Relaxed structures: I4/m Ba2CaWO6(101) on P-3m1 CaI2(0001)

4 cells of Ba2CaWO6(101) on 7 of CaI2(0001), with [010] along [5-4-10]; the film is strained by −0.1% and −0.2% in the plane and +0.3% along its normal. The learned potential PET-MAD placed the film on the substrate, for up to three pairs of terminations. DFT then relaxed up to 6 Å on each side of the interface, with the rest of the substrate held and the rest of the film rigid, and the same atoms of each slab alone.

The interface (32 Ba, 37 Ca, 42 I, 96 O and 16 W atoms), relaxed in r2SCAN+rVV10:
223
Lattice="-2.2363 11.6202 0 -8.9453 -7.7468 0 0 0 53.76" pbc="T T F"
I -8.947 -2.585 7.427
I -4.475 -2.585 7.427
I -6.711 1.289 7.427
I -2.238 1.289 7.427
I -8.947 5.162 7.427
I -4.475 5.162 7.427
I -2.238 9.035 7.427
Ca -6.713 -3.878 9.193
Ca -8.949 -0.005 9.193
Ca -4.476 -0.005 9.193
Ca -6.713 3.868 9.193
Ca -2.24 3.868 9.193
Ca -4.476 7.742 9.193
Ca -2.24 11.615 9.193
I -8.946 -5.164 10.97
I -6.71 -1.291 10.97
I -2.237 -1.291 10.97
I -8.946 2.583 10.97
I -4.473 2.583 10.97
I -6.71 6.456 10.97
I -2.237 6.456 10.97
I -8.945 -2.582 14.434
I -4.473 -2.582 14.434
I -6.709 1.291 14.434
I -2.236 1.291 14.434
I -8.945 5.165 14.434
I -4.473 5.165 14.434
I -2.236 9.038 14.434
Ca -6.709 -3.873 16.213
Ca -8.945 0 16.213
Ca -4.473 0 16.213
Ca 0 0 16.213
Ca -6.709 3.873 16.213
Ca -2.236 3.873 16.213
Ca -4.473 7.747 16.213
I -8.945 -5.165 17.992
I -6.709 -1.291 17.992
I -2.236 -1.291 17.992
I -8.945 2.582 17.992
I -4.473 2.582 17.992
I -6.709 6.456 17.992
I -2.236 6.456 17.992
I -8.963 -2.59 21.409
I -6.668 1.279 21.402
I -9.04 5.22 21.449
I -4.394 5.213 21.408
I -2.234 9.145 21.436
I -4.55 -2.586 21.465
I -2.277 1.287 21.479
Ca -6.701 3.94 23.023
Ca -8.947 0.013 23.113
Ca -2.186 3.861 23.242
Ca -4.466 7.831 23.162
Ca -6.817 -3.851 23.299
Ca -4.475 -0.054 23.277
Ca -0.067 0.077 23.323
I -8.864 2.633 24.913
I -4.535 2.623 24.912
I -6.714 6.483 24.905
I -2.251 6.478 24.947
I -6.775 -1.221 24.995
I -8.99 -5.128 25.133
I -2.249 -1.309 25.083
Ca -10.146 0.747 27.366
Ca -5.67 4.6 27.369
O -6.623 2.982 28.339
O -5.57 0.449 28.423
O -8.316 0.792 28.421
O -1.107 4.355 28.399
O -3.836 4.7 28.408
O -2.134 6.903 28.417
O -2.214 10.03 28.409
O -7.138 -4.827 28.475
O -5.228 -2.851 28.545
O -2.675 -0.951 28.494
O -6.685 6.116 28.456
Ba -7.802 -1.941 28.568
O -0.773 1.042 28.555
Ba -3.318 1.941 28.557
Ba -9.122 4.127 28.641
Ba -4.658 7.993 28.642
W -5.667 -4.377 29.496
W -1.194 -0.5 29.497
W -6.759 1.387 29.457
W -2.286 5.268 29.471
O -9.75 -1.963 30.61
O -7.104 -0.121 30.613
O -5.277 1.935 30.587
O -7.938 2.478 30.621
O -2.627 3.734 30.593
O -3.476 6.325 30.648
O -3.77 9.528 30.629
Ba -8.993 -5.057 30.697
O -6.786 -3.311 30.688
Ba -4.529 -1.183 30.685
O -2.311 0.549 30.701
O -10.841 3.724 30.702
O -8.268 5.675 30.653
O -6.368 7.604 30.705
Ba -10.138 0.802 30.834
Ba -5.678 4.682 30.841
Ca -7.89 -1.799 31.987
Ca -3.421 2.074 31.982
Ca -9.003 3.998 31.993
Ca -4.529 7.873 31.993
O -7.938 -6.142 33.241
Ba -5.65 -4.385 33.183
O -3.465 -2.268 33.241
Ba -1.178 -0.511 33.183
O -9.056 -0.332 33.241
Ba -6.769 1.425 33.183
O -4.583 3.542 33.241
Ba -2.296 5.299 33.183
O -8.549 -3.494 33.337
O -6.064 -1.476 33.278
O -4.076 0.38 33.337
O -9.667 2.316 33.337
O -1.591 2.397 33.278
O -7.182 4.334 33.278
O -5.194 6.19 33.337
O -2.709 8.208 33.278
W -9.004 -5.032 34.393
W -4.531 -1.159 34.393
W -10.122 0.778 34.393
W -5.649 4.651 34.393
O -7.474 -4.719 35.512
O -4.981 -2.696 35.456
O -3.002 -0.846 35.512
O -5.599 -0.058 35.549
O -8.592 1.091 35.512
O -0.508 1.178 35.456
O -6.099 3.114 35.456
O -1.127 3.816 35.549
O -4.12 4.964 35.512
O -6.718 5.752 35.549
O -1.626 6.988 35.456
O -2.245 9.626 35.549
Ba -7.887 -1.804 35.604
Ba -3.415 2.07 35.604
Ba -9.005 4.006 35.604
Ba -4.533 7.88 35.604
Ca -5.649 -4.386 36.818
Ca -1.176 -0.513 36.818
Ca -6.767 1.424 36.818
Ca -2.294 5.297 36.818
Ba -9.003 -5.03 38.034
Ba -4.531 -1.157 38.034
Ba -10.121 0.78 38.034
Ba -5.649 4.653 38.034
O -6.818 -2.914 38.093
O -9.417 -2.121 38.13
O -2.345 0.96 38.093
O -4.944 1.752 38.13
O -7.936 2.897 38.093
O -10.535 3.689 38.13
O -3.464 6.77 38.093
O -6.062 7.562 38.13
O -7.429 -0.266 38.189
O -2.956 3.608 38.189
O -8.547 5.545 38.189
O -4.074 9.418 38.189
W -7.884 -1.804 39.245
W -3.411 2.07 39.245
W -9.002 4.006 39.245
W -4.53 7.88 39.245
O -8.334 -3.341 40.308
O -3.861 0.532 40.308
O -9.452 2.469 40.308
O -4.979 6.343 40.308
O -7.834 -6.513 40.401
O -3.361 -2.64 40.401
O -6.354 -1.491 40.364
O -8.952 -0.703 40.401
O -1.882 2.382 40.364
O -4.48 3.171 40.401
O -7.472 4.319 40.364
O -3 8.192 40.364
Ba -5.649 -4.386 40.456
Ba -1.177 -0.512 40.456
Ba -6.768 1.424 40.456
Ba -2.295 5.298 40.456
Ca -10.124 0.785 41.646
Ca -5.652 4.658 41.646
Ca -8.992 -5.038 41.663
Ca -4.52 -1.165 41.663
Ba -8.985 3.979 42.804
Ba -4.512 7.852 42.804
O -5.627 0.362 42.933
O -8.293 1.064 42.939
O -1.155 4.235 42.933
O -3.821 4.937 42.939
O -7.12 -4.909 43.044
Ba -7.886 -1.79 42.955
O -2.648 -1.035 43.044
Ba -3.414 2.084 42.955
O -6.422 3 42.996
O -6.702 6.178 43.03
O -1.95 6.874 42.996
O -2.229 10.052 43.03
O -5.291 -2.839 43.052
O -0.819 1.034 43.052
W -6.751 1.415 44.128
W -2.279 5.289 44.128
W -5.649 -4.356 44.187
W -1.177 -0.483 44.187
Ba -9.982 0.641 45.006
Ba -5.509 4.515 45.006
Ba -9.111 -4.883 45.119
O -9.74 -2.004 45.118
Ba -4.639 -1.009 45.119
O -7.173 -0.127 45.052
O -5.267 1.869 45.118
O -2.7 3.747 45.052
O -6.864 -3.429 45.19
O -2.392 0.444 45.19
O -7.96 2.506 45.238
O -3.488 6.38 45.238
O -10.814 3.992 45.255
O -8.015 5.67 45.322
O -6.341 7.865 45.255
O -3.542 9.543 45.322
Ca -8.971 4.043 46.282
Ca -4.498 7.916 46.282

The strained slab of I4/m Ba2CaWO6(101) alone (32 Ba, 16 Ca, 96 O and 16 W atoms), relaxed in r2SCAN+rVV10:
160
Lattice="-2.2363 11.6202 0 -8.9453 -7.7468 0 0 0 32" pbc="T T F"
Ca -10.152 0.742 6.539
Ca -5.68 4.615 6.539
O -6.636 2.986 7.482
O -2.163 6.859 7.483
O -5.564 0.457 7.621
O -8.32 0.79 7.581
O -1.093 4.329 7.62
O -3.848 4.664 7.581
O -6.689 6.143 7.59
O -2.215 10.016 7.591
O -7.145 -4.817 7.691
Ba -7.781 -1.945 7.72
O -2.671 -0.944 7.69
Ba -3.308 1.929 7.72
O -5.229 -2.831 7.76
O -0.756 1.042 7.76
Ba -9.134 4.143 7.828
Ba -4.662 8.017 7.828
W -6.762 1.397 8.632
W -2.29 5.271 8.632
W -5.664 -4.369 8.687
W -1.192 -0.496 8.687
O -9.756 -1.918 9.757
O -7.113 -0.109 9.782
O -5.284 1.956 9.758
O -7.939 2.49 9.787
O -2.641 3.765 9.783
O -8.24 5.668 9.828
O -3.466 6.364 9.788
O -3.768 9.541 9.828
Ba -9.002 -5.045 9.876
O -6.781 -3.312 9.886
Ba -4.529 -1.172 9.875
O -2.309 0.562 9.885
O -10.832 3.72 9.888
O -6.359 7.593 9.888
Ba -10.138 0.818 10.017
Ba -5.665 4.692 10.017
Ca -7.894 -1.789 11.159
Ca -3.422 2.084 11.159
Ca -8.999 4.008 11.175
Ca -4.526 7.881 11.175
O -7.937 -6.133 12.421
Ba -5.65 -4.376 12.362
O -3.464 -2.26 12.421
Ba -1.177 -0.503 12.362
O -9.055 -0.323 12.421
Ba -6.768 1.434 12.362
O -4.582 3.55 12.421
Ba -2.295 5.307 12.362
O -8.548 -3.485 12.517
O -6.063 -1.467 12.458
O -4.075 0.388 12.517
O -9.666 2.325 12.517
O -1.59 2.406 12.458
O -7.181 4.343 12.458
O -5.193 6.198 12.517
O -2.708 8.216 12.458
W -9.003 -5.024 13.573
W -4.53 -1.15 13.573
W -10.121 0.787 13.573
W -5.648 4.66 13.573
O -4.98 -2.687 14.636
O -0.507 1.186 14.636
O -6.098 3.123 14.636
O -1.625 6.996 14.636
O -7.473 -4.711 14.692
O -3.001 -0.837 14.692
O -5.598 -0.049 14.729
O -8.591 1.099 14.692
O -1.126 3.824 14.729
O -4.119 4.973 14.692
O -6.717 5.761 14.729
O -2.244 9.634 14.729
Ba -7.886 -1.795 14.784
Ba -3.414 2.078 14.784
Ba -9.004 4.015 14.784
Ba -4.532 7.888 14.784
Ca -5.648 -4.378 15.998
Ca -1.175 -0.504 15.998
Ca -6.766 1.432 15.998
Ca -2.293 5.306 15.998
Ba -9.002 -5.021 17.214
Ba -4.53 -1.148 17.214
Ba -10.12 0.789 17.214
Ba -5.648 4.662 17.214
O -6.817 -2.905 17.273
O -9.416 -2.113 17.31
O -2.344 0.968 17.273
O -4.943 1.761 17.31
O -7.935 2.905 17.273
O -10.534 3.697 17.31
O -3.463 6.779 17.273
O -6.061 7.571 17.31
O -7.428 -0.257 17.369
O -2.955 3.617 17.369
O -8.546 5.553 17.369
O -4.073 9.427 17.369
W -7.883 -1.795 18.425
W -3.41 2.078 18.425
W -9.001 4.015 18.425
W -4.529 7.888 18.425
O -8.333 -3.332 19.488
O -6.353 -1.483 19.544
O -3.86 0.541 19.488
O -1.881 2.391 19.544
O -9.451 2.478 19.488
O -7.471 4.327 19.544
O -4.978 6.351 19.488
O -2.999 8.201 19.544
O -7.833 -6.505 19.581
Ba -5.648 -4.377 19.636
O -3.36 -2.631 19.581
O -8.951 -0.694 19.581
Ba -1.176 -0.504 19.636
Ba -6.766 1.433 19.636
O -4.479 3.179 19.581
Ba -2.294 5.306 19.636
Ca -8.991 -5.029 20.843
Ca -4.519 -1.156 20.843
Ca -10.123 0.794 20.826
Ca -5.651 4.667 20.826
Ba -8.984 3.988 21.984
Ba -4.511 7.861 21.984
Ba -7.885 -1.781 22.135
O -5.626 0.371 22.113
O -8.292 1.073 22.119
Ba -3.413 2.092 22.135
O -1.154 4.244 22.113
O -3.82 4.946 22.119
O -7.12 -4.9 22.224
O -5.29 -2.83 22.232
O -2.647 -1.027 22.224
O -0.818 1.043 22.232
O -6.421 3.009 22.176
O -6.701 6.187 22.21
O -1.949 6.882 22.176
O -2.228 10.06 22.21
W -6.75 1.424 23.308
W -2.278 5.297 23.308
W -5.648 -4.348 23.366
W -1.176 -0.474 23.366
O -7.172 -0.118 24.232
Ba -9.981 0.65 24.186
O -2.699 3.755 24.232
Ba -5.508 4.523 24.186
Ba -9.11 -4.874 24.299
O -9.739 -1.996 24.297
Ba -4.638 -1.001 24.299
O -5.266 1.878 24.297
O -6.863 -3.421 24.369
O -2.391 0.453 24.369
O -7.96 2.515 24.418
O -10.813 4 24.435
O -3.487 6.389 24.418
O -6.34 7.873 24.435
O -8.014 5.678 24.502
O -3.541 9.552 24.502
Ca -8.97 4.051 25.462
Ca -4.497 7.925 25.462
